Relaxed surfaces of La3Pt2RuIn3 (P-6)

Miller indices refer to the conventional cell with roughly a = 7.7 Å, c = 4.1 Å. A slab's termination, or an adsorbate's site, needn't be the most stable one. Unless it was free, the lattice is the bulk crystal's, which may come from another functional.

A (11-21) slab (9 In, 9 La, 6 Pt and 3 Ru atoms), relaxed in RPBE with the first 9 atoms held:
27
Lattice="8.8626 0 0 -1.4064 8.7503 0 0 0 22.8045" pbc="T T F"
Pt 3.025 0.083 10.684
Ru -0.398 3 10.684
La 6.097 0.994 10.888
La 0.014 6.068 10.98
In 5.915 4.328 11.382
In 3.334 6.487 11.415
La 2.565 3.121 11.617
In 0.436 0.551 12.12
Pt 6.05 7.1 12.117
La 2.897 7.573 8.106
Ru 6.144 0.532 8.196
Pt -0.21 6.474 8.196
La 6.935 3.73 8.25
In 3.868 2.128 8.379
In 1.481 4.187 8.488
La 0.598 0.774 8.84
In 5.972 6.93 9.132
Pt 4.121 4.769 9.272
Pt 5.024 2.468 13.536
Ru 1.923 5.434 13.637
La 8.082 3.298 13.737
La 2.004 8.512 13.814
In 6.814 0.106 14.435
La 4.409 5.447 14.358
In -0.944 6.762 14.426
Pt 0.702 0.864 14.78
In 2.424 2.936 15.081

A (11-21) slab (9 In, 9 La, 6 Pt and 3 Ru atoms), relaxed in RPBE with the first 15 atoms held:
27
Lattice="8.8626 0 0 -1.4064 8.7503 0 0 0 22.8045" pbc="T T F"
Ru 6.144 0.532 6.946
Pt -0.21 6.474 6.946
La 2.897 7.573 6.856
La 6.935 3.73 7
In 3.868 2.128 7.129
In 1.481 4.187 7.238
La 0.598 0.774 7.59
In 5.972 6.93 7.882
Pt 4.121 4.769 8.022
Pt 3.025 0.083 9.434
Ru -0.398 3 9.434
La 6.097 0.994 9.638
La 0.014 6.068 9.73
In 5.915 4.328 10.132
In 3.334 6.487 10.165
La 2.601 3.093 10.356
In 0.383 0.471 10.754
Pt 6.038 7.027 10.917
Pt 5.026 2.446 12.28
La 8.103 3.269 12.435
Ru 1.921 5.411 12.382
La 1.995 8.496 12.548
La 4.398 5.424 13.117
In 6.82 0.088 13.176
In -0.932 6.735 13.18
Pt 0.712 0.841 13.427
In 2.419 2.91 13.812

A (11-21) slab with C added as an adsorbate (1 C, 9 In, 9 La, 6 Pt and 3 Ru atoms), relaxed in RPBE with the first 14 atoms held:
28
Lattice="8.8626 0 0 -1.4064 8.7503 0 0 0 22.8045" pbc="T T F"
In 2.424 2.936 6.473
Pt 0.702 0.864 6.775
In 6.814 0.106 7.119
In -0.944 6.762 7.129
La 4.409 5.447 7.197
La 2.004 8.512 7.74
La 8.082 3.298 7.818
Ru 1.923 5.434 7.917
Pt 5.024 2.468 8.019
In 0.436 0.551 9.434
Pt 6.05 7.1 9.438
La 2.565 3.121 9.937
In 3.334 6.487 10.139
In 5.915 4.328 10.172
La 6.067 0.977 10.499
La -0.008 6.108 10.475
Ru -0.415 2.995 10.779
Pt 3.089 0.08 10.892
Pt 3.983 4.672 12.271
In 5.775 6.915 12.379
La 0.462 0.748 12.759
In 1.331 4.089 12.983
In 3.765 2.023 13.096
Pt -0.307 6.431 13.301
La 6.835 3.759 13.388
Ru 5.993 0.498 13.473
La 2.541 7.284 13.459
C 7.274 1.395 14.249

A (11-21) slab with C added as an adsorbate (1 C, 9 In, 9 La, 6 Pt and 3 Ru atoms), relaxed in RPBE with the first 15 atoms held:
28
Lattice="8.8626 0 0 -1.4064 8.7503 0 0 0 22.8045" pbc="T T F"
Ru 6.144 0.532 6.946
Pt -0.21 6.474 6.946
La 2.897 7.573 6.856
La 6.935 3.73 7
In 3.868 2.128 7.129
In 1.481 4.187 7.238
La 0.598 0.774 7.59
In 5.972 6.93 7.882
Pt 4.121 4.769 8.022
Pt 3.025 0.083 9.434
Ru -0.398 3 9.434
La 6.097 0.994 9.638
La 0.014 6.068 9.73
In 5.915 4.328 10.132
In 3.334 6.487 10.165
La 2.618 3.036 10.25
In 0.359 0.506 10.799
Pt 6.015 7.089 10.885
Pt 5 2.551 12.264
La 8.213 3.469 12.449
Ru 2.216 5.105 12.412
C 0.564 5.961 12.45
La 1.817 8.329 12.579
In 6.679 0.293 13.135
La 4.7 5.416 13.173
In 7.617 6.919 13.407
Pt 0.612 0.942 13.489
In 2.581 2.75 13.817

A (11-21) slab with C added as an adsorbate (1 C, 9 In, 9 La, 6 Pt and 3 Ru atoms), relaxed in RPBE with the first 15 atoms held:
28
Lattice="8.8626 0 0 -1.4064 8.7503 0 0 0 22.8045" pbc="T T F"
Ru 6.144 0.532 6.946
Pt -0.21 6.474 6.946
La 2.897 7.573 6.856
La 6.935 3.73 7
In 3.868 2.128 7.129
In 1.481 4.187 7.238
La 0.598 0.774 7.59
In 5.972 6.93 7.882
Pt 4.121 4.769 8.022
Pt 3.025 0.083 9.434
Ru -0.398 3 9.434
La 6.097 0.994 9.638
La 0.014 6.068 9.73
In 5.915 4.328 10.132
In 3.334 6.487 10.165
La 2.553 3.071 10.412
In 0.378 0.457 10.806
Pt 5.99 7.017 10.936
Ru 1.593 5.889 12.232
Pt 5.082 2.47 12.308
La 8.255 3.294 12.529
La 2.066 8.571 12.529
C 1.944 4.17 12.775
In -0.98 6.763 13.145
In 6.846 0.075 13.206
La 4.483 5.278 13.157
Pt 0.683 0.826 13.531
In 2.688 2.574 14.232

A (11-21) slab with C added as an adsorbate (1 C, 9 In, 9 La, 6 Pt and 3 Ru atoms), relaxed in RPBE with the first 14 atoms held:
28
Lattice="8.8626 0 0 -1.4064 8.7503 0 0 0 22.8045" pbc="T T F"
In 2.424 2.936 6.473
Pt 0.702 0.864 6.775
In 6.814 0.106 7.119
In -0.944 6.762 7.129
La 4.409 5.447 7.197
La 2.004 8.512 7.74
La 8.082 3.298 7.818
Ru 1.923 5.434 7.917
Pt 5.024 2.468 8.019
In 0.436 0.551 9.434
Pt 6.05 7.1 9.438
La 2.565 3.121 9.937
In 3.334 6.487 10.139
In 5.915 4.328 10.172
La 5.965 0.936 10.457
La 0.015 6.134 10.451
Pt 3.031 0.061 10.897
Ru -0.434 2.958 10.939
C 7.54 2 12.277
Pt 4.106 4.814 12.324
In 5.929 7.08 12.38
La 0.799 0.669 12.926
In 1.448 4.118 13.045
In 3.984 2.084 13.168
Ru 6.542 0.915 13.35
Pt -0.193 6.419 13.354
La 2.691 7.34 13.361
La 6.782 4.063 13.618

A (11-21) slab (9 In, 9 La, 6 Pt and 3 Ru atoms), relaxed in RPBE with the first 14 atoms held:
27
Lattice="8.8626 0 0 -1.4064 8.7503 0 0 0 22.8045" pbc="T T F"
In 2.424 2.936 6.473
Pt 0.702 0.864 6.775
In 6.814 0.106 7.119
In -0.944 6.762 7.129
La 4.409 5.447 7.197
La 2.004 8.512 7.74
La 8.082 3.298 7.818
Ru 1.923 5.434 7.917
Pt 5.024 2.468 8.019
In 0.436 0.551 9.434
Pt 6.05 7.1 9.438
La 2.565 3.121 9.937
In 3.334 6.487 10.139
In 5.915 4.328 10.172
La 0.022 6.116 10.481
La 6.071 0.945 10.655
Pt 2.975 0.09 10.798
Ru -0.331 3.049 10.977
Pt 4.155 4.782 12.281
In 6 6.933 12.424
La 0.617 0.794 12.713
In 1.506 4.247 13.012
In 3.887 2.151 13.178
Ru 6.145 0.522 13.334
La 6.978 3.73 13.281
Pt -0.171 6.531 13.298
La 2.898 7.59 13.434
